Relaxed structures from a DFT study of the etch step (*Ge)2(*GeCl)GeCl + MeOH(g) → (*Ge)2(*GeCl)Ge(OCH3) + HCl(g) (MeOH replacing Cl) on Ge(100)-(2×1), with one Cl on each dimer atom

They can include metastable forms, forms that only their symmetry keeps from distorting, and reference structures, such as a clean host or a free molecule. Many lattices were held, and may come from another functional. Learned potentials proposed many of the starting structures, and made any amorphous part.

A slab (1 C, 8 Cl, 56 Ge, 20 H and 1 O atoms), relaxed in r2SCAN+rVV10 with the first 32 atoms held:
86
Lattice="11.3135 0 0 0 11.3135 0 0 0 27.5" pbc="T T F"
H 3.676 0.848 6.005
H 9.331 0.846 6
H 4.809 1.98 6.005
H 10.467 1.982 6
H 0.846 3.674 6
H 6.505 3.676 6.005
H 1.982 4.811 6
H 7.637 4.809 6.005
H 3.674 6.503 6
H 9.333 6.505 6.005
H 4.811 7.639 6
H 10.465 7.637 6.005
H 0.848 9.333 6.005
H 6.503 9.331 6
H 1.98 10.465 6.005
H 7.639 10.467 6
Ge 2.828 0 6.937
Ge 8.485 0 6.937
Ge 0 2.828 6.937
Ge 5.657 2.828 6.937
Ge 2.828 5.657 6.937
Ge 8.485 5.657 6.937
Ge 0 8.485 6.937
Ge 5.657 8.485 6.937
Ge 1.414 1.414 8.351
Ge 7.071 1.414 8.351
Ge 4.243 4.243 8.351
Ge 9.899 4.243 8.351
Ge 1.414 7.071 8.351
Ge 7.071 7.071 8.351
Ge 4.243 9.899 8.351
Ge 9.899 9.899 8.351
Ge 11.293 0.024 9.76
Ge 8.504 2.813 9.763
Ge 2.803 2.85 9.762
Ge 0.017 5.637 9.767
Ge 5.64 5.678 9.763
Ge 2.853 8.463 9.761
Ge 8.469 8.499 9.766
Ge 5.678 11.287 9.761
Ge 4.239 1.41 11.089
Ge 7.073 4.245 11.107
Ge 9.893 7.063 11.117
Ge 1.417 9.901 11.091
Ge 9.899 1.423 11.25
Ge 1.412 4.246 11.26
Ge 4.247 7.069 11.256
Ge 7.073 9.889 11.255
Ge 2.826 0 12.473
Ge 5.647 2.824 12.46
Ge 8.481 5.649 12.514
Ge 0.012 8.486 12.469
Ge 8.478 0.011 12.697
Ge 11.301 2.839 12.725
Ge 2.839 5.653 12.714
Ge 5.664 8.472 12.726
Ge 1.48 1.363 14.02
Ge 7 1.487 14.002
Ge 4.338 4.188 14.018
Ge 1.355 7.131 14.019
Ge 9.984 9.87 13.994
Ge 4.181 9.961 14.02
Ge 9.823 4.303 14.077
Ge 7.131 6.993 14.078
Ge 9.041 8.003 15.239
Ge 5.132 0.528 15.265
Ge 3.356 2.317 15.264
Ge 7.962 3.308 15.329
Ge 10.812 6.186 15.306
Ge 2.308 9.009 15.271
Ge 0.538 10.798 15.278
Ge 6.167 5.123 15.372
Cl 8.659 2.357 17.142
Cl 5.16 5.73 17.184
Cl 5.635 0.015 17.303
Cl 2.815 2.775 17.303
Cl 0.214 5.73 17.291
Cl 2.806 8.566 17.322
Cl 8.515 8.68 17.257
Cl 0.059 11.25 17.332
O 8.275 5.533 17.406
H 8.376 6.495 17.429
H 7.442 4.301 18.832
C 8.138 5.137 18.78
H 9.108 4.826 19.178
H 7.741 5.963 19.375

A slab (1 C, 8 Cl, 56 Ge, 20 H and 1 O atoms), relaxed in r2SCAN+rVV10 with the first 32 atoms held:
86
Lattice="11.3135 0 0 0 11.3135 0 0 0 27.5" pbc="T T F"
H 3.676 0.848 6.005
H 9.331 0.846 6
H 4.809 1.98 6.005
H 10.467 1.982 6
H 0.846 3.674 6
H 6.505 3.676 6.005
H 1.982 4.811 6
H 7.637 4.809 6.005
H 3.674 6.503 6
H 9.333 6.505 6.005
H 4.811 7.639 6
H 10.465 7.637 6.005
H 0.848 9.333 6.005
H 6.503 9.331 6
H 1.98 10.465 6.005
H 7.639 10.467 6
Ge 2.828 0 6.937
Ge 8.485 0 6.937
Ge 0 2.828 6.937
Ge 5.657 2.828 6.937
Ge 2.828 5.657 6.937
Ge 8.485 5.657 6.937
Ge 0 8.485 6.937
Ge 5.657 8.485 6.937
Ge 1.414 1.414 8.351
Ge 7.071 1.414 8.351
Ge 4.243 4.243 8.351
Ge 9.899 4.243 8.351
Ge 1.414 7.071 8.351
Ge 7.071 7.071 8.351
Ge 4.243 9.899 8.351
Ge 9.899 9.899 8.351
Ge 11.291 0.025 9.76
Ge 2.803 2.849 9.763
Ge 8.504 2.813 9.764
Ge 0.017 5.636 9.767
Ge 5.641 5.676 9.762
Ge 2.853 8.462 9.762
Ge 8.468 8.498 9.766
Ge 5.677 11.286 9.761
Ge 4.239 1.409 11.091
Ge 7.074 4.245 11.109
Ge 9.89 7.061 11.117
Ge 1.413 9.899 11.089
Ge 9.897 1.421 11.252
Ge 1.41 4.242 11.261
Ge 4.246 7.064 11.256
Ge 7.068 9.885 11.256
Ge 5.646 2.823 12.463
Ge 8.481 5.648 12.519
Ge 0.009 8.485 12.467
Ge 2.823 11.311 12.473
Ge 8.474 0.007 12.697
Ge 11.3 2.836 12.727
Ge 2.836 5.65 12.714
Ge 5.662 8.465 12.729
Ge 1.477 1.357 14.023
Ge 6.998 1.485 14.005
Ge 4.332 4.184 14.022
Ge 1.352 7.13 14.017
Ge 9.98 9.864 13.994
Ge 4.178 9.956 14.017
Ge 9.824 4.3 14.081
Ge 7.128 6.986 14.085
Ge 9.039 7.997 15.244
Ge 5.131 0.519 15.264
Ge 3.355 2.309 15.267
Ge 7.961 3.305 15.334
Ge 10.814 6.183 15.309
Ge 2.306 9.005 15.273
Ge 0.534 10.793 15.28
Ge 6.163 5.115 15.376
Cl 8.64 2.36 17.155
Cl 5.165 5.714 17.195
Cl 2.811 2.76 17.308
Cl 0.221 5.725 17.293
Cl 2.802 8.558 17.324
Cl 8.518 8.67 17.263
Cl 0.05 11.254 17.332
Cl 5.629 11.311 17.3
O 8.284 5.518 17.426
H 8.38 6.481 17.445
C 8.152 5.123 18.801
H 7.391 4.346 18.87
H 9.105 4.732 19.169
H 7.842 5.974 19.413

A slab (1 C, 8 Cl, 56 Ge, 20 H and 1 O atoms), relaxed in r2SCAN+rVV10 with the first 32 atoms held:
86
Lattice="11.3135 0 0 0 11.3135 0 0 0 27.5" pbc="T T F"
H 3.676 0.848 6.005
H 9.331 0.846 6
H 4.809 1.98 6.005
H 10.467 1.982 6
H 0.846 3.674 6
H 6.505 3.676 6.005
H 1.982 4.811 6
H 7.637 4.809 6.005
H 3.674 6.503 6
H 9.333 6.505 6.005
H 4.811 7.639 6
H 10.465 7.637 6.005
H 0.848 9.333 6.005
H 6.503 9.331 6
H 1.98 10.465 6.005
H 7.639 10.467 6
Ge 2.828 0 6.937
Ge 8.485 0 6.937
Ge 0 2.828 6.937
Ge 5.657 2.828 6.937
Ge 2.828 5.657 6.937
Ge 8.485 5.657 6.937
Ge 0 8.485 6.937
Ge 5.657 8.485 6.937
Ge 1.414 1.414 8.351
Ge 7.071 1.414 8.351
Ge 4.243 4.243 8.351
Ge 9.899 4.243 8.351
Ge 1.414 7.071 8.351
Ge 7.071 7.071 8.351
Ge 4.243 9.899 8.351
Ge 9.899 9.899 8.351
Ge 11.296 0.017 9.764
Ge 8.499 2.809 9.76
Ge 2.812 2.853 9.767
Ge 0.03 5.639 9.752
Ge 5.633 5.68 9.769
Ge 2.845 8.465 9.768
Ge 8.462 8.503 9.764
Ge 5.673 11.293 9.756
Ge 4.242 1.408 11.103
Ge 7.069 4.241 11.106
Ge 9.921 7.076 11.086
Ge 1.414 9.897 11.113
Ge 9.892 1.413 11.243
Ge 7.033 9.876 11.247
Ge 1.437 4.276 11.253
Ge 4.24 7.075 11.268
Ge 5.649 2.825 12.491
Ge 8.516 5.655 12.452
Ge 0.002 8.478 12.496
Ge 2.844 11.297 12.49
Ge 0.012 2.849 12.662
Ge 8.456 11.289 12.67
Ge 2.827 5.695 12.76
Ge 5.622 8.486 12.755
Ge 1.449 1.359 13.962
Ge 7.003 1.437 14.009
Ge 9.872 4.304 13.997
Ge 7.159 6.997 13.99
Ge 9.92 9.836 13.994
Ge 4.284 4.17 14.057
Ge 1.356 7.179 14.099
Ge 4.132 9.946 14.112
Ge 8.034 3.279 15.233
Ge 6.273 5.057 15.162
Ge 0.432 10.86 15.231
Ge 5.122 0.53 15.294
Ge 3.306 2.276 15.258
Ge 10.791 6.175 15.293
Ge 9.002 7.953 15.276
Ge 2.21 9.092 15.401
Cl 4.42 7.185 15.872
H 5.666 6.305 17.035
O 6.237 5.471 17.094
Cl 11.051 0.217 17.166
Cl 2.669 2.723 17.285
Cl 8.564 2.835 17.289
Cl 11.291 5.641 17.326
Cl 8.397 8.458 17.292
Cl 5.65 0.149 17.358
Cl 2.277 8.969 17.563
H 5.87 3.535 17.753
C 5.584 4.549 18.025
H 4.505 4.68 17.957
H 5.957 4.785 19.02

A slab (1 C, 8 Cl, 56 Ge, 20 H and 1 O atoms), relaxed in r2SCAN+rVV10 with the first 32 atoms held:
86
Lattice="11.3135 0 0 0 11.3135 0 0 0 27.5" pbc="T T F"
H 3.676 0.848 6.005
H 9.331 0.846 6
H 4.809 1.98 6.005
H 10.467 1.982 6
H 0.846 3.674 6
H 6.505 3.676 6.005
H 1.982 4.811 6
H 7.637 4.809 6.005
H 3.674 6.503 6
H 9.333 6.505 6.005
H 4.811 7.639 6
H 10.465 7.637 6.005
H 0.848 9.333 6.005
H 6.503 9.331 6
H 1.98 10.465 6.005
H 7.639 10.467 6
Ge 2.828 0 6.937
Ge 8.485 0 6.937
Ge 0 2.828 6.937
Ge 5.657 2.828 6.937
Ge 2.828 5.657 6.937
Ge 8.485 5.657 6.937
Ge 0 8.485 6.937
Ge 5.657 8.485 6.937
Ge 1.414 1.414 8.351
Ge 7.071 1.414 8.351
Ge 4.243 4.243 8.351
Ge 9.899 4.243 8.351
Ge 1.414 7.071 8.351
Ge 7.071 7.071 8.351
Ge 4.243 9.899 8.351
Ge 9.899 9.899 8.351
Ge 11.298 0.016 9.762
Ge 2.813 2.844 9.768
Ge 8.497 2.813 9.765
Ge 0.023 5.64 9.753
Ge 5.638 5.677 9.761
Ge 2.845 8.467 9.764
Ge 8.461 8.505 9.762
Ge 5.67 11.302 9.761
Ge 4.235 1.406 11.124
Ge 7.072 4.254 11.113
Ge 9.904 7.068 11.089
Ge 1.425 9.906 11.111
Ge 9.89 1.406 11.24
Ge 1.419 4.253 11.242
Ge 7.042 9.889 11.244
Ge 4.255 7.082 11.25
Ge 5.65 2.842 12.499
Ge 8.479 5.69 12.482
Ge 11.308 8.487 12.466
Ge 2.866 11.268 12.521
Ge 0 2.829 12.672
Ge 2.829 5.682 12.704
Ge 5.641 8.493 12.744
Ge 8.461 11.297 12.687
Ge 1.459 1.344 13.966
Ge 6.99 1.446 14.023
Ge 9.85 4.303 13.978
Ge 1.353 7.154 14.021
Ge 9.933 9.825 14.001
Ge 4.261 4.185 14.056
Ge 7.141 7.057 14.072
Ge 4.178 9.909 14.164
Ge 8.012 3.298 15.246
Ge 6.258 5.074 15.159
Ge 0.457 10.835 15.238
Ge 5.12 0.538 15.324
Ge 3.304 2.279 15.26
Ge 10.819 6.144 15.25
Ge 9.065 7.941 15.314
Ge 2.208 9.037 15.345
Cl 5.512 8.287 16.294
H 5.866 6.682 16.9
O 6.107 5.655 16.982
Cl 11.169 0.159 17.213
Cl 2.687 2.743 17.288
Cl 8.455 2.929 17.332
Cl 0.043 5.527 17.252
Cl 5.646 0.322 17.405
Cl 8.806 8.431 17.397
Cl 2.319 8.555 17.447
H 4.217 5.17 17.741
H 5.491 3.921 17.922
C 5.268 4.986 17.964
H 5.54 5.389 18.939

A slab (1 C, 8 Cl, 56 Ge, 20 H and 1 O atoms), relaxed in r2SCAN+rVV10 with the first 32 atoms held:
86
Lattice="11.3135 0 0 0 11.3135 0 0 0 27.5" pbc="T T F"
H 3.676 0.848 6.005
H 9.331 0.846 6
H 4.809 1.98 6.005
H 10.467 1.982 6
H 0.846 3.674 6
H 6.505 3.676 6.005
H 1.982 4.811 6
H 7.637 4.809 6.005
H 3.674 6.503 6
H 9.333 6.505 6.005
H 4.811 7.639 6
H 10.465 7.637 6.005
H 0.848 9.333 6.005
H 6.503 9.331 6
H 1.98 10.465 6.005
H 7.639 10.467 6
Ge 2.828 0 6.937
Ge 8.485 0 6.937
Ge 0 2.828 6.937
Ge 5.657 2.828 6.937
Ge 2.828 5.657 6.937
Ge 8.485 5.657 6.937
Ge 0 8.485 6.937
Ge 5.657 8.485 6.937
Ge 1.414 1.414 8.351
Ge 7.071 1.414 8.351
Ge 4.243 4.243 8.351
Ge 9.899 4.243 8.351
Ge 1.414 7.071 8.351
Ge 7.071 7.071 8.351
Ge 4.243 9.899 8.351
Ge 9.899 9.899 8.351
Ge 11.292 0.021 9.758
Ge 2.813 2.845 9.765
Ge 8.497 2.814 9.767
Ge 0.021 5.636 9.762
Ge 5.636 5.676 9.763
Ge 2.852 8.46 9.76
Ge 8.465 8.504 9.761
Ge 5.676 11.299 9.765
Ge 4.248 1.421 11.116
Ge 7.06 4.243 11.116
Ge 9.895 7.066 11.101
Ge 1.415 9.896 11.088
Ge 9.895 1.414 11.247
Ge 7.069 9.898 11.249
Ge 1.418 4.241 11.251
Ge 4.242 7.065 11.257
Ge 5.643 2.845 12.519
Ge 8.482 5.658 12.487
Ge 0 8.486 12.466
Ge 2.83 11.3 12.469
Ge 8.481 0 12.707
Ge 11.311 2.827 12.7
Ge 2.832 5.648 12.719
Ge 5.658 8.484 12.708
Ge 1.472 1.338 14.001
Ge 7.012 1.474 14.038
Ge 9.837 4.299 14.024
Ge 7.142 7.024 14.035
Ge 1.349 7.134 14.008
Ge 9.968 9.84 14.013
Ge 4.181 9.958 14.025
Ge 4.301 4.202 14.095
Ge 5.134 0.517 15.289
Ge 3.327 2.281 15.276
Ge 7.964 3.353 15.286
Ge 6.205 5.178 15.328
Ge 10.796 6.177 15.271
Ge 9.025 7.972 15.277
Ge 2.306 8.997 15.273
Ge 0.525 10.786 15.279
O 5.941 5.69 17.02
Cl 2.641 2.657 17.294
Cl 8.542 2.831 17.305
Cl 0.021 5.665 17.297
Cl 2.862 8.426 17.276
Cl 8.512 8.496 17.301
Cl 5.639 11.311 17.32
Cl 11.28 11.287 17.3
H 5.581 3.695 17.612
C 5.376 4.725 17.928
H 4.297 4.873 17.999
H 5.904 7.226 18.224
H 5.836 4.883 18.905
Cl 5.7 7.856 19.337

A slab (1 C, 8 Cl, 56 Ge, 20 H and 1 O atoms), relaxed in r2SCAN+rVV10 with the first 32 atoms held:
86
Lattice="11.3135 0 0 0 11.3135 0 0 0 27.5" pbc="T T F"
H 3.676 0.848 6.005
H 9.331 0.846 6
H 4.809 1.98 6.005
H 10.467 1.982 6
H 0.846 3.674 6
H 6.505 3.676 6.005
H 1.982 4.811 6
H 7.637 4.809 6.005
H 3.674 6.503 6
H 9.333 6.505 6.005
H 4.811 7.639 6
H 10.465 7.637 6.005
H 0.848 9.333 6.005
H 6.503 9.331 6
H 1.98 10.465 6.005
H 7.639 10.467 6
Ge 2.828 0 6.937
Ge 8.485 0 6.937
Ge 0 2.828 6.937
Ge 5.657 2.828 6.937
Ge 2.828 5.657 6.937
Ge 8.485 5.657 6.937
Ge 0 8.485 6.937
Ge 5.657 8.485 6.937
Ge 1.414 1.414 8.351
Ge 7.071 1.414 8.351
Ge 4.243 4.243 8.351
Ge 9.899 4.243 8.351
Ge 1.414 7.071 8.351
Ge 7.071 7.071 8.351
Ge 4.243 9.899 8.351
Ge 9.899 9.899 8.351
Ge 11.291 0.027 9.761
Ge 2.805 2.848 9.764
Ge 8.502 2.817 9.765
Ge 0.016 5.636 9.762
Ge 5.639 5.677 9.763
Ge 2.854 8.464 9.762
Ge 8.468 8.5 9.766
Ge 5.678 11.287 9.76
Ge 4.241 1.407 11.092
Ge 7.072 4.25 11.113
Ge 9.897 7.066 11.112
Ge 1.419 9.904 11.089
Ge 9.895 1.422 11.254
Ge 1.405 4.242 11.255
Ge 4.247 7.067 11.258
Ge 7.071 9.892 11.256
Ge 2.828 -0.001 12.478
Ge 5.65 2.819 12.466
Ge 8.472 5.671 12.514
Ge 0.009 8.493 12.463
Ge 11.298 2.84 12.726
Ge 2.829 5.649 12.705
Ge 5.665 8.474 12.731
Ge 8.488 11.311 12.702
Ge 1.472 1.353 14.019
Ge 7.001 1.467 14.01
Ge 4.312 4.176 14.007
Ge 1.36 7.141 14.007
Ge 9.963 9.828 14.003
Ge 4.18 9.957 14.028
Ge 9.818 4.319 14.065
Ge 7.133 7.01 14.094
Ge 5.127 0.523 15.276
Ge 3.347 2.306 15.268
Ge 7.93 3.326 15.301
Ge 6.143 5.127 15.323
Ge 10.816 6.206 15.292
Ge 9.016 7.998 15.325
Ge 2.299 9.014 15.279
Ge 0.516 10.793 15.267
Cl 8.544 2.574 17.249
Cl 0.258 5.581 17.237
Cl 5.216 5.647 17.199
Cl 8.485 8.935 17.199
Cl 0.047 0.009 17.307
Cl 5.609 0.028 17.322
Cl 2.82 2.754 17.313
O 8.399 5.75 17.334
Cl 2.781 8.534 17.328
H 9.094 5.078 17.356
C 8.124 6.037 18.715
H 7.332 6.781 18.74
H 7.787 5.133 19.231
H 9.016 6.44 19.204

A slab (1 C, 8 Cl, 56 Ge, 20 H and 1 O atoms), relaxed in r2SCAN+rVV10 with the first 32 atoms held:
86
Lattice="11.3135 0 0 0 11.3135 0 0 0 27.5" pbc="T T F"
H 3.676 0.848 6.005
H 9.331 0.846 6
H 4.809 1.98 6.005
H 10.467 1.982 6
H 0.846 3.674 6
H 6.505 3.676 6.005
H 1.982 4.811 6
H 7.637 4.809 6.005
H 3.674 6.503 6
H 9.333 6.505 6.005
H 4.811 7.639 6
H 10.465 7.637 6.005
H 0.848 9.333 6.005
H 6.503 9.331 6
H 1.98 10.465 6.005
H 7.639 10.467 6
Ge 2.828 0 6.937
Ge 8.485 0 6.937
Ge 0 2.828 6.937
Ge 5.657 2.828 6.937
Ge 2.828 5.657 6.937
Ge 8.485 5.657 6.937
Ge 0 8.485 6.937
Ge 5.657 8.485 6.937
Ge 1.414 1.414 8.351
Ge 7.071 1.414 8.351
Ge 4.243 4.243 8.351
Ge 9.899 4.243 8.351
Ge 1.414 7.071 8.351
Ge 7.071 7.071 8.351
Ge 4.243 9.899 8.351
Ge 9.899 9.899 8.351
Ge 11.287 0.024 9.759
Ge 2.815 2.845 9.769
Ge 8.5 2.811 9.766
Ge 0.026 5.636 9.761
Ge 5.637 5.671 9.761
Ge 2.847 8.463 9.763
Ge 8.464 8.511 9.762
Ge 5.676 11.297 9.764
Ge 4.253 1.418 11.118
Ge 7.068 4.243 11.112
Ge 9.905 7.075 11.088
Ge 1.408 9.901 11.091
Ge 4.242 7.06 11.249
Ge 9.897 1.419 11.254
Ge 1.419 4.242 11.26
Ge 7.072 9.91 11.257
Ge 5.664 2.83 12.517
Ge 8.494 5.667 12.462
Ge 0.002 8.487 12.474
Ge 2.816 11.312 12.469
Ge 8.481 0.018 12.728
Ge 11.306 2.837 12.712
Ge 2.842 5.646 12.728
Ge 5.665 8.472 12.694
Ge 1.472 1.355 14.02
Ge 9.809 4.305 14.017
Ge 7.141 7 14.006
Ge 1.349 7.125 14.022
Ge 9.962 9.841 14.02
Ge 4.157 9.924 13.992
Ge 7.017 1.493 14.086
Ge 4.319 4.176 14.077
Ge 5.102 0.476 15.237
Ge 3.333 2.291 15.306
Ge 6.18 5.175 15.328
Ge 10.787 6.174 15.268
Ge 9.01 7.962 15.265
Ge 2.288 9.004 15.281
Ge 0.518 10.793 15.277
Ge 7.984 3.365 15.374
Cl 5.467 6.129 17.128
Cl 9.007 2.757 17.182
Cl 2.642 2.731 17.305
Cl 0.022 5.707 17.303
Cl 8.505 8.481 17.3
Cl 2.76 8.551 17.337
Cl 5.602 11.126 17.266
Cl 0.013 11.234 17.327
H 5.723 2.01 17.426
O 5.9 2.961 17.398
C 6.087 3.345 18.768
H 6.694 4.248 18.788
H 5.12 3.548 19.239
H 6.611 2.556 19.315

A slab (1 C, 8 Cl, 56 Ge, 20 H and 1 O atoms), relaxed in r2SCAN+rVV10 with the first 32 atoms held:
86
Lattice="11.3135 0 0 0 11.3135 0 0 0 27.5" pbc="T T F"
H 3.676 0.848 6.005
H 9.331 0.846 6
H 4.809 1.98 6.005
H 10.467 1.982 6
H 0.846 3.674 6
H 6.505 3.676 6.005
H 1.982 4.811 6
H 7.637 4.809 6.005
H 3.674 6.503 6
H 9.333 6.505 6.005
H 4.811 7.639 6
H 10.465 7.637 6.005
H 0.848 9.333 6.005
H 6.503 9.331 6
H 1.98 10.465 6.005
H 7.639 10.467 6
Ge 2.828 0 6.937
Ge 8.485 0 6.937
Ge 0 2.828 6.937
Ge 5.657 2.828 6.937
Ge 2.828 5.657 6.937
Ge 8.485 5.657 6.937
Ge 0 8.485 6.937
Ge 5.657 8.485 6.937
Ge 1.414 1.414 8.351
Ge 7.071 1.414 8.351
Ge 4.243 4.243 8.351
Ge 9.899 4.243 8.351
Ge 1.414 7.071 8.351
Ge 7.071 7.071 8.351
Ge 4.243 9.899 8.351
Ge 9.899 9.899 8.351
Ge 11.284 0.024 9.759
Ge 2.816 2.845 9.766
Ge 8.499 2.811 9.766
Ge 0.024 5.637 9.762
Ge 5.637 5.671 9.764
Ge 2.846 8.463 9.763
Ge 8.462 8.512 9.761
Ge 5.676 11.297 9.763
Ge 4.25 1.416 11.115
Ge 7.065 4.237 11.114
Ge 9.899 7.076 11.089
Ge 1.405 9.902 11.089
Ge 9.89 1.414 11.256
Ge 1.422 4.24 11.252
Ge 4.241 7.063 11.253
Ge 7.068 9.906 11.258
Ge 5.671 2.814 12.52
Ge 8.489 5.666 12.464
Ge 11.309 8.489 12.473
Ge 2.816 11.309 12.465
Ge 8.474 0.01 12.733
Ge 11.309 2.833 12.7
Ge 2.841 5.643 12.723
Ge 5.648 8.488 12.702
Ge 1.462 1.343 14.01
Ge 9.828 4.309 14.002
Ge 7.138 7.018 14.006
Ge 1.354 7.133 14.009
Ge 9.958 9.838 14.026
Ge 4.176 9.973 14.005
Ge 7.011 1.476 14.102
Ge 4.319 4.167 14.066
Ge 5.123 0.49 15.329
Ge 3.321 2.278 15.295
Ge 7.997 3.365 15.327
Ge 6.205 5.163 15.298
Ge 10.798 6.177 15.262
Ge 9.014 7.956 15.272
Ge 2.312 9.001 15.263
Ge 0.526 10.78 15.277
Cl 2.574 2.886 17.248
Cl 8.927 2.862 17.211
Cl 5.595 5.917 17.242
Cl 5.634 10.876 17.212
O 5.735 2.756 17.337
Cl 0.028 5.71 17.298
Cl 8.53 8.447 17.318
Cl 2.774 8.461 17.301
Cl 0.034 11.266 17.322
H 5.044 3.432 17.358
H 6.787 1.713 18.743
C 6.018 2.48 18.717
H 5.121 2.11 19.223
H 6.388 3.381 19.217

A slab (1 C, 7 Cl, 56 Ge, 19 H and 1 O atoms), relaxed in r2SCAN+rVV10 with the first 32 atoms held:
84
Lattice="11.3135 0 0 0 11.3135 0 0 0 27.5" pbc="T T F"
H 3.676 0.848 6.005
H 9.331 0.846 6
H 4.809 1.98 6.005
H 10.467 1.982 6
H 0.846 3.674 6
H 6.505 3.676 6.005
H 1.982 4.811 6
H 7.637 4.809 6.005
H 3.674 6.503 6
H 9.333 6.505 6.005
H 4.811 7.639 6
H 10.465 7.637 6.005
H 0.848 9.333 6.005
H 6.503 9.331 6
H 1.98 10.465 6.005
H 7.639 10.467 6
Ge 2.828 0 6.937
Ge 8.485 0 6.937
Ge 0 2.828 6.937
Ge 5.657 2.828 6.937
Ge 2.828 5.657 6.937
Ge 8.485 5.657 6.937
Ge 0 8.485 6.937
Ge 5.657 8.485 6.937
Ge 1.414 1.414 8.351
Ge 7.071 1.414 8.351
Ge 4.243 4.243 8.351
Ge 9.899 4.243 8.351
Ge 1.414 7.071 8.351
Ge 7.071 7.071 8.351
Ge 4.243 9.899 8.351
Ge 9.899 9.899 8.351
Ge 11.293 0.02 9.762
Ge 2.812 2.846 9.764
Ge 8.503 2.811 9.763
Ge 0.019 5.639 9.759
Ge 5.636 5.678 9.763
Ge 2.847 8.468 9.765
Ge 8.467 8.501 9.764
Ge 5.675 11.292 9.759
Ge 4.245 1.41 11.104
Ge 7.07 4.244 11.104
Ge 9.9 7.067 11.108
Ge 1.413 9.902 11.107
Ge 9.898 1.414 11.249
Ge 1.421 4.251 11.245
Ge 7.061 9.891 11.247
Ge 4.242 7.073 11.255
Ge 5.655 2.829 12.483
Ge 8.479 5.66 12.488
Ge 0.003 8.483 12.487
Ge 2.831 11.312 12.488
Ge 0.007 2.838 12.693
Ge 2.836 5.658 12.716
Ge 5.655 8.478 12.723
Ge 8.476 11.304 12.693
Ge 1.479 1.372 14.016
Ge 7.009 1.463 14.015
Ge 4.324 4.194 14.037
Ge 9.85 4.303 14.015
Ge 7.121 6.992 14.049
Ge 1.359 7.136 14.044
Ge 9.945 9.835 14.017
Ge 4.176 9.959 14.049
Ge 5.133 0.529 15.287
Ge 3.354 2.32 15.277
Ge 8.008 3.306 15.272
Ge 6.242 5.067 15.31
Ge 10.792 6.177 15.283
Ge 9.002 7.958 15.281
Ge 2.263 9.051 15.294
Ge 0.486 10.83 15.252
H 3.957 6.129 16.783
O 5.892 5.36 17.023
H 5.247 7.35 17.014
Cl 5.666 0.001 17.311
Cl 11.269 0.045 17.274
Cl 8.551 2.763 17.286
Cl 2.843 2.866 17.304
Cl 0.019 5.648 17.305
C 4.903 6.347 17.299
Cl 8.455 8.46 17.31
Cl 2.619 8.694 17.399
H 4.713 6.334 18.374

A slab (1 C, 7 Cl, 56 Ge, 19 H and 1 O atoms), relaxed in r2SCAN+rVV10 with the first 32 atoms held:
84
Lattice="11.3135 0 0 0 11.3135 0 0 0 27.5" pbc="T T F"
H 3.676 0.848 6.005
H 9.331 0.846 6
H 4.809 1.98 6.005
H 10.467 1.982 6
H 0.846 3.674 6
H 6.505 3.676 6.005
H 1.982 4.811 6
H 7.637 4.809 6.005
H 3.674 6.503 6
H 9.333 6.505 6.005
H 4.811 7.639 6
H 10.465 7.637 6.005
H 0.848 9.333 6.005
H 6.503 9.331 6
H 1.98 10.465 6.005
H 7.639 10.467 6
Ge 2.828 0 6.937
Ge 8.485 0 6.937
Ge 0 2.828 6.937
Ge 5.657 2.828 6.937
Ge 2.828 5.657 6.937
Ge 8.485 5.657 6.937
Ge 0 8.485 6.937
Ge 5.657 8.485 6.937
Ge 1.414 1.414 8.351
Ge 7.071 1.414 8.351
Ge 4.243 4.243 8.351
Ge 9.899 4.243 8.351
Ge 1.414 7.071 8.351
Ge 7.071 7.071 8.351
Ge 4.243 9.899 8.351
Ge 9.899 9.899 8.351
Ge 11.293 0.02 9.76
Ge 2.807 2.849 9.762
Ge 8.504 2.814 9.766
Ge 0.013 5.638 9.765
Ge 5.639 5.676 9.762
Ge 2.852 8.464 9.762
Ge 8.468 8.502 9.766
Ge 5.678 11.29 9.759
Ge 4.245 1.411 11.093
Ge 7.073 4.251 11.111
Ge 9.891 7.067 11.117
Ge 1.417 9.9 11.095
Ge 1.408 4.243 11.25
Ge 9.901 1.416 11.251
Ge 4.249 7.072 11.254
Ge 7.074 9.9 11.252
Ge 2.826 0.006 12.473
Ge 5.66 2.819 12.471
Ge 8.467 5.669 12.517
Ge 0.01 8.485 12.475
Ge 8.485 0.006 12.708
Ge 11.309 2.831 12.714
Ge 2.827 5.654 12.7
Ge 5.665 8.487 12.716
Ge 1.477 1.352 14.027
Ge 7.015 1.485 14.034
Ge 4.297 4.166 13.998
Ge 9.827 4.299 14.043
Ge 1.359 7.13 14.024
Ge 9.976 9.846 14.012
Ge 4.184 9.97 14.012
Ge 7.112 7.019 14.086
Ge 5.135 0.526 15.277
Ge 3.349 2.309 15.281
Ge 7.938 3.374 15.302
Ge 6.108 5.127 15.306
Ge 10.795 6.179 15.28
Ge 9.03 7.983 15.278
Ge 2.322 9.003 15.274
Ge 0.533 10.789 15.287
O 5.411 5.401 16.911
Cl 0.022 0.016 17.312
Cl 2.816 2.836 17.302
Cl 8.454 2.828 17.332
Cl 11.3 5.669 17.317
Cl 2.885 8.45 17.286
Cl 8.63 8.604 17.313
Cl 5.661 11.279 17.296
H 6.085 7.249 17.611
C 6.096 6.189 17.886
H 7.134 5.862 18.023
H 5.559 6.059 18.827
